Relaxed surfaces of Ti4Pd20In4Au11Ag (P2/m)

Miller indices refer to the conventional cell with roughly a = 9.7 Å, b = 5.7 Å, c = 23.4 Å, beta = 96.9°. A slab's termination, or an adsorbate's site, needn't be the most stable one. Unless it was free, the lattice is the bulk crystal's, which may come from another functional.

A (001) slab (2 Ag, 22 Au, 8 In, 40 Pd and 8 Ti atoms), relaxed in r2SCAN:
80
Lattice="5.7006 0 0 0 9.7088 0 0 0 35.4859" pbc="T T F"
Au 1.432 2.179 7.347
Au 4.268 2.179 7.347
Au 2.85 4.602 7.313
Ag 0 9.453 7.277
Au 0 4.599 7.371
Au 1.42 7.031 7.355
Au 4.281 7.031 7.355
Au 2.85 9.458 7.389
Au 0 1.355 9.784
In 2.85 1.373 9.809
Pd 1.433 3.82 9.811
Pd 4.268 3.82 9.811
In 0 6.232 9.813
Au 2.85 6.218 9.821
Pd 1.414 8.669 9.799
Pd 4.287 8.669 9.799
In 0 3.167 12.108
In 2.85 8.026 12.112
Pd 1.4 0.707 12.194
Pd 4.301 0.707 12.194
Au 2.85 3.155 12.178
Pd 1.448 5.561 12.206
Pd 4.252 5.561 12.206
Au 0 8.01 12.18
Ti 0 0.032 14.442
Ti 2.85 4.887 14.444
Pd 1.444 2.384 14.455
Pd 4.257 2.384 14.455
Pd 0 4.851 14.458
Pd 1.406 7.239 14.459
Pd 4.295 7.239 14.459
Pd 2.85 9.706 14.454
Pd 0 1.609 16.637
Ti 2.85 1.586 16.582
Pd 1.428 4.033 16.64
Pd 4.273 4.033 16.64
Ti 0 6.44 16.583
Pd 2.85 6.464 16.638
Pd 1.423 8.89 16.64
Pd 4.278 8.89 16.64
Pd 1.423 0.819 18.846
Pd 4.278 0.819 18.846
Pd 2.85 3.244 18.848
Pd 1.428 5.675 18.846
Pd 4.273 5.675 18.846
Pd 0 8.1 18.849
Ti 0 3.269 18.903
Ti 2.85 8.122 18.903
Pd 2.85 0.002 21.032
Pd 1.406 2.469 21.027
Pd 4.295 2.469 21.027
Ti 2.85 4.822 21.042
Pd 0 4.857 21.028
Pd 1.444 7.325 21.03
Pd 4.257 7.325 21.03
Ti 0 9.676 21.043
Au 0 1.698 23.306
Pd 1.448 4.148 23.28
Pd 4.252 4.148 23.28
Au 2.85 6.554 23.308
Pd 1.4 9.001 23.291
Pd 4.301 9.001 23.291
In 2.85 1.683 23.374
In 0 6.542 23.378
Pd 1.414 1.04 25.687
Pd 4.287 1.04 25.687
In 0 3.477 25.673
Au 2.85 3.491 25.665
Pd 1.433 5.889 25.675
Pd 4.268 5.889 25.675
In 2.85 8.336 25.677
Au 0 8.354 25.702
Au 2.85 0.251 28.097
Au 1.42 2.678 28.13
Au 4.281 2.678 28.13
Au 0 5.11 28.115
Au 1.432 7.53 28.139
Au 4.268 7.53 28.139
Ag 0 0.255 28.209
Au 2.85 5.107 28.173

A (001) slab with O added as an adsorbate (2 Ag, 22 Au, 8 In, 1 O, 40 Pd and 8 Ti atoms), relaxed in r2SCAN with the first 64 atoms held:
81
Lattice="5.7006 0 0 0 9.7088 0 0 0 35.4859" pbc="T T F"
Ag 0 9.453 6.027
Au 1.432 2.179 6.097
Au 4.268 2.179 6.097
Au 0 4.599 6.121
Au 2.85 4.602 6.063
Au 1.42 7.031 6.105
Au 4.281 7.031 6.105
Au 2.85 9.458 6.139
Au 0 1.355 8.534
Pd 1.414 8.669 8.549
Pd 4.287 8.669 8.549
In 2.85 1.373 8.559
Pd 1.433 3.82 8.561
Pd 4.268 3.82 8.561
In 0 6.232 8.563
Au 2.85 6.218 8.571
Pd 1.4 0.707 10.944
Pd 4.301 0.707 10.944
In 0 3.167 10.858
Au 2.85 3.155 10.928
Au 0 8.01 10.93
In 2.85 8.026 10.862
Pd 1.448 5.561 10.956
Pd 4.252 5.561 10.956
Ti 0 0.032 13.192
Pd 1.444 2.384 13.205
Pd 4.257 2.384 13.205
Pd 0 4.851 13.208
Ti 2.85 4.887 13.194
Pd 1.406 7.239 13.209
Pd 4.295 7.239 13.209
Pd 2.85 9.706 13.204
Ti 2.85 1.586 15.332
Ti 0 6.44 15.333
Pd 0 1.609 15.387
Pd 1.428 4.033 15.39
Pd 4.273 4.033 15.39
Pd 2.85 6.464 15.388
Pd 1.423 8.89 15.39
Pd 4.278 8.89 15.39
Pd 1.423 0.819 17.596
Pd 4.278 0.819 17.596
Pd 2.85 3.244 17.598
Pd 1.428 5.675 17.596
Pd 4.273 5.675 17.596
Pd 0 8.1 17.599
Ti 0 3.269 17.653
Ti 2.85 8.122 17.653
Pd 2.85 0.002 19.782
Pd 1.406 2.469 19.777
Pd 4.295 2.469 19.777
Ti 2.85 4.822 19.792
Pd 0 4.857 19.778
Pd 1.444 7.325 19.78
Pd 4.257 7.325 19.78
Ti 0 9.676 19.793
Pd 1.448 4.148 22.03
Pd 4.252 4.148 22.03
Pd 1.4 9.001 22.041
Pd 4.301 9.001 22.041
Au 0 1.698 22.056
In 2.85 1.683 22.124
In 0 6.542 22.128
Au 2.85 6.554 22.058
Pd 1.429 1.029 24.432
In 0.019 3.459 24.392
Au 2.863 3.473 24.391
Pd 4.294 5.866 24.397
In 2.859 8.335 24.43
Pd 4.302 0.997 24.494
Pd 1.467 5.9 24.47
Au 0.033 8.345 24.459
Au 1.464 2.66 26.843
Au 4.337 2.67 26.835
Au 0.034 5.034 26.849
Au 4.305 7.462 26.763
Au 2.956 0.285 26.867
Au 2.911 5.038 26.922
Au 1.442 7.369 26.958
Ag 5.696 0.267 27.073
O 1.639 9.046 28.202

A (001) slab with O added as an adsorbate (2 Ag, 22 Au, 8 In, 1 O, 40 Pd and 8 Ti atoms), relaxed in r2SCAN with the first 64 atoms held:
81
Lattice="5.7006 0 0 0 9.7088 0 0 0 35.4859" pbc="T T F"
Ag 0 9.453 6.027
Au 1.432 2.179 6.097
Au 4.268 2.179 6.097
Au 0 4.599 6.121
Au 2.85 4.602 6.063
Au 1.42 7.031 6.105
Au 4.281 7.031 6.105
Au 2.85 9.458 6.139
Au 0 1.355 8.534
Pd 1.414 8.669 8.549
Pd 4.287 8.669 8.549
In 2.85 1.373 8.559
Pd 1.433 3.82 8.561
Pd 4.268 3.82 8.561
In 0 6.232 8.563
Au 2.85 6.218 8.571
Pd 1.4 0.707 10.944
Pd 4.301 0.707 10.944
In 0 3.167 10.858
Au 2.85 3.155 10.928
Au 0 8.01 10.93
In 2.85 8.026 10.862
Pd 1.448 5.561 10.956
Pd 4.252 5.561 10.956
Ti 0 0.032 13.192
Pd 1.444 2.384 13.205
Pd 4.257 2.384 13.205
Pd 0 4.851 13.208
Ti 2.85 4.887 13.194
Pd 1.406 7.239 13.209
Pd 4.295 7.239 13.209
Pd 2.85 9.706 13.204
Ti 2.85 1.586 15.332
Ti 0 6.44 15.333
Pd 0 1.609 15.387
Pd 1.428 4.033 15.39
Pd 4.273 4.033 15.39
Pd 2.85 6.464 15.388
Pd 1.423 8.89 15.39
Pd 4.278 8.89 15.39
Pd 1.423 0.819 17.596
Pd 4.278 0.819 17.596
Pd 2.85 3.244 17.598
Pd 1.428 5.675 17.596
Pd 4.273 5.675 17.596
Pd 0 8.1 17.599
Ti 0 3.269 17.653
Ti 2.85 8.122 17.653
Pd 2.85 0.002 19.782
Pd 1.406 2.469 19.777
Pd 4.295 2.469 19.777
Ti 2.85 4.822 19.792
Pd 0 4.857 19.778
Pd 1.444 7.325 19.78
Pd 4.257 7.325 19.78
Ti 0 9.676 19.793
Pd 1.448 4.148 22.03
Pd 4.252 4.148 22.03
Pd 1.4 9.001 22.041
Pd 4.301 9.001 22.041
Au 0 1.698 22.056
In 2.85 1.683 22.124
In 0 6.542 22.128
Au 2.85 6.554 22.058
Pd 1.424 1.029 24.434
Pd 4.277 1.029 24.434
In 0 3.468 24.39
Au 2.85 3.498 24.393
Pd 1.435 5.904 24.437
Pd 4.266 5.904 24.437
In 2.85 8.338 24.44
Au 0 8.336 24.484
Au 1.415 2.687 26.84
Au 4.286 2.687 26.84
Au 0 5.059 26.827
Ag 0 0.263 26.907
Au 2.85 0.326 26.863
Au 2.85 5.065 26.911
Au 1.372 7.455 26.955
Au 4.328 7.455 26.955
O 2.85 8.364 28.222

A (001) slab with O added as an adsorbate (2 Ag, 22 Au, 8 In, 1 O, 40 Pd and 8 Ti atoms), relaxed in r2SCAN with the first 64 atoms held:
81
Lattice="5.7006 0 0 0 9.7088 0 0 0 35.4859" pbc="T T F"
Ag 0 9.453 6.027
Au 1.432 2.179 6.097
Au 4.268 2.179 6.097
Au 0 4.599 6.121
Au 2.85 4.602 6.063
Au 1.42 7.031 6.105
Au 4.281 7.031 6.105
Au 2.85 9.458 6.139
Au 0 1.355 8.534
Pd 1.414 8.669 8.549
Pd 4.287 8.669 8.549
In 2.85 1.373 8.559
Pd 1.433 3.82 8.561
Pd 4.268 3.82 8.561
In 0 6.232 8.563
Au 2.85 6.218 8.571
Pd 1.4 0.707 10.944
Pd 4.301 0.707 10.944
In 0 3.167 10.858
Au 2.85 3.155 10.928
Au 0 8.01 10.93
In 2.85 8.026 10.862
Pd 1.448 5.561 10.956
Pd 4.252 5.561 10.956
Ti 0 0.032 13.192
Pd 1.444 2.384 13.205
Pd 4.257 2.384 13.205
Pd 0 4.851 13.208
Ti 2.85 4.887 13.194
Pd 1.406 7.239 13.209
Pd 4.295 7.239 13.209
Pd 2.85 9.706 13.204
Ti 2.85 1.586 15.332
Ti 0 6.44 15.333
Pd 0 1.609 15.387
Pd 1.428 4.033 15.39
Pd 4.273 4.033 15.39
Pd 2.85 6.464 15.388
Pd 1.423 8.89 15.39
Pd 4.278 8.89 15.39
Pd 1.423 0.819 17.596
Pd 4.278 0.819 17.596
Pd 2.85 3.244 17.598
Pd 1.428 5.675 17.596
Pd 4.273 5.675 17.596
Pd 0 8.1 17.599
Ti 0 3.269 17.653
Ti 2.85 8.122 17.653
Pd 2.85 0.002 19.782
Pd 1.406 2.469 19.777
Pd 4.295 2.469 19.777
Ti 2.85 4.822 19.792
Pd 0 4.857 19.778
Pd 1.444 7.325 19.78
Pd 4.257 7.325 19.78
Ti 0 9.676 19.793
Pd 1.448 4.148 22.03
Pd 4.252 4.148 22.03
Pd 1.4 9.001 22.041
Pd 4.301 9.001 22.041
Au 0 1.698 22.056
In 2.85 1.683 22.124
In 0 6.542 22.128
Au 2.85 6.554 22.058
Pd 4.263 1.014 24.411
Au 2.82 3.481 24.422
In 5.689 3.478 24.416
Pd 1.418 5.875 24.43
In 2.833 8.315 24.393
Au 5.691 8.334 24.426
Pd 1.379 1.042 24.469
Pd 4.246 5.848 24.496
Au 2.834 0.188 26.825
Au 4.252 2.618 26.758
Au 4.237 7.553 26.845
Au 1.414 2.529 26.876
Au 5.613 5.151 26.89
Au 1.403 7.529 26.856
Ag 5.661 0.201 26.97
Au 2.927 5.16 27.1
O 1.355 4.244 28.158

A (001) slab with O2H added as an adsorbate (2 Ag, 22 Au, 1 H, 8 In, 2 O, 40 Pd and 8 Ti atoms), relaxed in r2SCAN with the first 64 atoms held:
83
Lattice="5.7006 0 0 0 9.7088 0 0 0 35.4859" pbc="T T F"
Ag 0 9.453 6.027
Au 1.432 2.179 6.097
Au 4.268 2.179 6.097
Au 0 4.599 6.121
Au 2.85 4.602 6.063
Au 1.42 7.031 6.105
Au 4.281 7.031 6.105
Au 2.85 9.458 6.139
Au 0 1.355 8.534
Pd 1.414 8.669 8.549
Pd 4.287 8.669 8.549
In 2.85 1.373 8.559
Pd 1.433 3.82 8.561
Pd 4.268 3.82 8.561
In 0 6.232 8.563
Au 2.85 6.218 8.571
Pd 1.4 0.707 10.944
Pd 4.301 0.707 10.944
In 0 3.167 10.858
Au 2.85 3.155 10.928
Au 0 8.01 10.93
In 2.85 8.026 10.862
Pd 1.448 5.561 10.956
Pd 4.252 5.561 10.956
Ti 0 0.032 13.192
Pd 1.444 2.384 13.205
Pd 4.257 2.384 13.205
Pd 0 4.851 13.208
Ti 2.85 4.887 13.194
Pd 1.406 7.239 13.209
Pd 4.295 7.239 13.209
Pd 2.85 9.706 13.204
Ti 2.85 1.586 15.332
Ti 0 6.44 15.333
Pd 0 1.609 15.387
Pd 1.428 4.033 15.39
Pd 4.273 4.033 15.39
Pd 2.85 6.464 15.388
Pd 1.423 8.89 15.39
Pd 4.278 8.89 15.39
Pd 1.423 0.819 17.596
Pd 4.278 0.819 17.596
Pd 2.85 3.244 17.598
Pd 1.428 5.675 17.596
Pd 4.273 5.675 17.596
Pd 0 8.1 17.599
Ti 0 3.269 17.653
Ti 2.85 8.122 17.653
Pd 2.85 0.002 19.782
Pd 1.406 2.469 19.777
Pd 4.295 2.469 19.777
Ti 2.85 4.822 19.792
Pd 0 4.857 19.778
Pd 1.444 7.325 19.78
Pd 4.257 7.325 19.78
Ti 0 9.676 19.793
Pd 1.448 4.148 22.03
Pd 4.252 4.148 22.03
Pd 1.4 9.001 22.041
Pd 4.301 9.001 22.041
Au 0 1.698 22.056
In 2.85 1.683 22.124
In 0 6.542 22.128
Au 2.85 6.554 22.058
Pd 1.411 1.027 24.445
Pd 4.299 1.028 24.446
In 0 3.467 24.409
Au 2.857 3.482 24.4
Pd 1.424 5.863 24.404
In 2.871 8.332 24.425
Pd 4.258 5.906 24.473
Au 0.01 8.345 24.455
Au 2.819 0.237 26.794
Au 1.484 7.46 26.795
Au 1.426 2.649 26.876
Au 4.287 2.642 26.863
Au 0.034 5.044 26.866
Au 2.868 5.044 26.931
Au 4.327 7.438 26.917
Ag 0.023 0.233 27.027
O 4.79 8.608 28.796
O 3.646 9.403 29.204
H 3.078 8.739 29.623

A (001) slab with O2H added as an adsorbate (2 Ag, 22 Au, 1 H, 8 In, 2 O, 40 Pd and 8 Ti atoms), relaxed in r2SCAN with the first 64 atoms held:
83
Lattice="5.7006 0 0 0 9.7088 0 0 0 35.4859" pbc="T T F"
Ag 0 9.453 6.027
Au 1.432 2.179 6.097
Au 4.268 2.179 6.097
Au 0 4.599 6.121
Au 2.85 4.602 6.063
Au 1.42 7.031 6.105
Au 4.281 7.031 6.105
Au 2.85 9.458 6.139
Au 0 1.355 8.534
Pd 1.414 8.669 8.549
Pd 4.287 8.669 8.549
In 2.85 1.373 8.559
Pd 1.433 3.82 8.561
Pd 4.268 3.82 8.561
In 0 6.232 8.563
Au 2.85 6.218 8.571
Pd 1.4 0.707 10.944
Pd 4.301 0.707 10.944
In 0 3.167 10.858
Au 2.85 3.155 10.928
Au 0 8.01 10.93
In 2.85 8.026 10.862
Pd 1.448 5.561 10.956
Pd 4.252 5.561 10.956
Ti 0 0.032 13.192
Pd 1.444 2.384 13.205
Pd 4.257 2.384 13.205
Pd 0 4.851 13.208
Ti 2.85 4.887 13.194
Pd 1.406 7.239 13.209
Pd 4.295 7.239 13.209
Pd 2.85 9.706 13.204
Ti 2.85 1.586 15.332
Ti 0 6.44 15.333
Pd 0 1.609 15.387
Pd 1.428 4.033 15.39
Pd 4.273 4.033 15.39
Pd 2.85 6.464 15.388
Pd 1.423 8.89 15.39
Pd 4.278 8.89 15.39
Pd 1.423 0.819 17.596
Pd 4.278 0.819 17.596
Pd 2.85 3.244 17.598
Pd 1.428 5.675 17.596
Pd 4.273 5.675 17.596
Pd 0 8.1 17.599
Ti 0 3.269 17.653
Ti 2.85 8.122 17.653
Pd 2.85 0.002 19.782
Pd 1.406 2.469 19.777
Pd 4.295 2.469 19.777
Ti 2.85 4.822 19.792
Pd 0 4.857 19.778
Pd 1.444 7.325 19.78
Pd 4.257 7.325 19.78
Ti 0 9.676 19.793
Pd 1.448 4.148 22.03
Pd 4.252 4.148 22.03
Pd 1.4 9.001 22.041
Pd 4.301 9.001 22.041
Au 0 1.698 22.056
In 2.85 1.683 22.124
In 0 6.542 22.128
Au 2.85 6.554 22.058
Pd 1.409 1.038 24.439
In 0.004 3.469 24.408
Au 2.85 3.487 24.399
Pd 4.281 5.867 24.403
In 2.85 8.339 24.419
Au 0.013 8.353 24.449
Pd 4.273 1.019 24.461
Pd 1.45 5.905 24.461
Au 2.89 0.264 26.831
Au 4.302 7.472 26.786
Ag 5.682 0.252 26.919
Au 1.435 2.667 26.858
Au 4.296 2.676 26.868
Au 0.014 5.057 26.873
Au 2.881 5.066 26.936
Au 1.438 7.439 26.893
O 2.033 8.793 28.675
O 0.891 9.539 29.205
H 0.439 8.851 29.714
